Relaxed structures: Fm-3m RbBr(110) on P63mc CdSe(11-20)

3 cells of RbBr(110) on 2 of CdSe(11-20), with [001] along [0001]; the film is strained by +3.1% and +2.8% in the plane and −2.4% along its normal. The learned potential PET-MAD placed the film on the substrate, for up to three pairs of terminations. DFT then relaxed up to 6 Å on each side of the interface, with the rest of the substrate held and the rest of the film rigid, and the same atoms of each slab alone.

The interface (24 Br, 44 Cd, 24 Rb and 44 Se atoms), relaxed in r2SCAN+rVV10:
136
Lattice="7.0487 0 0 0 14.9942 0 0 0 56" pbc="T T F"
Se 0.739 2.359 7.53
Se 4.264 5.131 7.53
Se 0.739 9.856 7.53
Se 4.264 12.628 7.53
Cd 3.142 2.926 8.226
Cd 6.669 4.565 8.225
Cd 3.142 10.423 8.226
Cd 6.669 12.062 8.225
Cd 7.027 1.241 9.771
Cd 3.5 6.252 9.771
Cd 7.027 8.738 9.771
Cd 3.5 13.749 9.771
Se 4.348 1.275 9.866
Se 0.823 6.218 9.865
Se 4.348 8.772 9.866
Se 0.823 13.715 9.865
Se 0.837 2.482 11.979
Cd 3.493 2.511 12.046
Se 4.361 5.013 11.98
Cd 7.017 4.984 12.046
Se 0.837 9.98 11.979
Cd 3.493 10.008 12.046
Se 4.361 12.511 11.98
Cd 7.017 12.481 12.046
Se 4.394 1.25 14.166
Cd 7.047 1.25 14.166
Se 0.87 6.248 14.166
Cd 3.523 6.248 14.166
Se 4.394 8.747 14.166
Cd 7.047 8.747 14.166
Se 0.87 13.745 14.166
Cd 3.523 13.745 14.166
Se 0.87 2.499 16.33
Cd 3.523 2.499 16.33
Se 4.394 4.998 16.33
Cd 7.047 4.998 16.33
Se 0.87 9.996 16.33
Cd 3.523 9.996 16.33
Se 4.394 12.495 16.33
Cd 7.047 12.495 16.33
Se 4.394 1.25 18.495
Cd 7.047 1.25 18.495
Se 0.87 6.248 18.495
Cd 3.523 6.248 18.495
Se 4.394 8.747 18.495
Cd 7.047 8.747 18.495
Se 0.87 13.745 18.495
Cd 3.523 13.745 18.495
Se 0.87 2.499 20.659
Cd 3.523 2.499 20.659
Se 4.394 4.998 20.659
Cd 7.047 4.998 20.659
Se 0.87 9.996 20.659
Cd 3.523 9.996 20.659
Se 4.394 12.495 20.659
Cd 7.047 12.495 20.659
Se 4.394 1.25 22.823
Cd 7.047 1.25 22.823
Se 0.87 6.248 22.823
Cd 3.523 6.248 22.823
Se 4.394 8.747 22.823
Cd 7.047 8.747 22.823
Se 0.87 13.745 22.823
Cd 3.523 13.745 22.823
Cd 7.021 4.916 24.884
Cd 7.012 12.512 24.946
Se 0.851 2.442 25.011
Cd 3.517 2.446 25.014
Se 4.379 4.961 24.971
Se 0.869 10.022 24.951
Cd 3.531 9.994 24.996
Se 4.361 12.517 25.048
Se 0.911 6.218 27.001
Cd 7 8.675 27.029
Se 0.871 13.766 27.119
Se 4.295 1.295 27.244
Cd 6.946 1.254 27.196
Cd 3.578 6.179 27.187
Se 4.349 8.736 27.183
Cd 3.562 13.742 27.301
Cd 6.726 4.59 28.564
Cd 6.67 12.028 28.565
Se 0.782 9.858 29.211
Cd 3.382 10.182 29.202
Se 0.677 2.391 29.433
Cd 3.286 2.708 29.359
Se 4.367 5.103 29.423
Se 4.363 12.582 29.536
Br 3.941 0.915 31.305
Rb 0.039 14.694 31.493
Br 3.608 9.293 31.872
Rb 5.992 4.051 32.236
Rb 7.011 9.157 32.245
Br 2.308 4.357 32.42
Br 7.042 11.995 34.083
Rb 3.521 11.836 34.16
Rb 3.123 6.83 34.307
Br 6.694 1.625 34.41
Rb 3.117 1.852 34.406
Br 6.575 6.775 34.463
Br 3.334 4.29 36.706
Rb 6.859 4.29 36.706
Br 3.334 9.289 36.706
Rb 6.859 9.289 36.706
Br 3.334 14.287 36.706
Rb 6.859 14.287 36.706
Rb 3.334 1.791 39.073
Br 6.859 1.791 39.073
Rb 3.334 6.79 39.073
Br 6.859 6.79 39.073
Rb 3.334 11.787 39.073
Br 6.859 11.787 39.073
Br 3.334 4.29 41.44
Rb 6.859 4.29 41.44
Br 3.334 9.289 41.44
Rb 6.859 9.289 41.44
Br 3.334 14.287 41.44
Rb 6.859 14.287 41.44
Rb 3.334 1.791 43.806
Br 6.859 1.791 43.806
Rb 3.334 6.79 43.806
Br 6.859 6.79 43.806
Rb 3.334 11.787 43.806
Br 6.859 11.787 43.806
Br 3.337 4.292 46.23
Rb 6.867 4.292 46.218
Br 3.337 9.29 46.23
Rb 6.867 9.29 46.218
Br 3.337 14.288 46.23
Rb 6.867 14.288 46.218
Rb 3.335 1.789 48.455
Br 6.858 1.799 48.47
Rb 3.335 6.787 48.455
Br 6.858 6.798 48.47
Rb 3.335 11.785 48.455
Br 6.858 11.796 48.47

The strained slab of Fm-3m RbBr(110) alone (24 Br and 24 Rb atoms), relaxed in r2SCAN+rVV10:
48
Lattice="7.0487 0 0 0 14.9942 0 0 0 30.24" pbc="T T F"
Br 3.337 4.294 6.895
Rb 6.863 4.296 6.938
Br 3.34 9.29 6.895
Rb 6.839 9.291 6.939
Br 3.337 14.294 6.897
Rb 6.873 14.285 6.934
Rb 3.334 6.785 9.146
Rb 3.339 11.786 9.148
Rb 3.345 1.79 9.154
Br 6.867 1.793 9.163
Br 6.853 6.79 9.173
Br 6.863 11.79 9.172
Br 3.334 4.29 11.581
Rb 6.859 4.29 11.581
Br 3.334 9.289 11.581
Rb 6.859 9.289 11.581
Br 3.334 14.287 11.581
Rb 6.859 14.287 11.581
Rb 3.334 1.791 13.948
Br 6.859 1.791 13.948
Rb 3.334 6.79 13.948
Br 6.859 6.79 13.948
Rb 3.334 11.787 13.948
Br 6.859 11.787 13.948
Br 3.334 4.29 16.315
Rb 6.859 4.29 16.315
Br 3.334 9.289 16.315
Rb 6.859 9.289 16.315
Br 3.334 14.287 16.315
Rb 6.859 14.287 16.315
Rb 3.334 1.791 18.682
Br 6.859 1.791 18.682
Rb 3.334 6.79 18.682
Br 6.859 6.79 18.682
Rb 3.334 11.787 18.682
Br 6.859 11.787 18.682
Br 3.337 4.292 21.105
Rb 6.867 4.292 21.093
Br 3.337 9.29 21.105
Rb 6.867 9.29 21.093
Br 3.337 14.288 21.105
Rb 6.867 14.288 21.093
Rb 3.335 1.789 23.33
Br 6.858 1.799 23.345
Rb 3.335 6.787 23.33
Br 6.858 6.798 23.345
Rb 3.335 11.785 23.33
Br 6.858 11.796 23.345
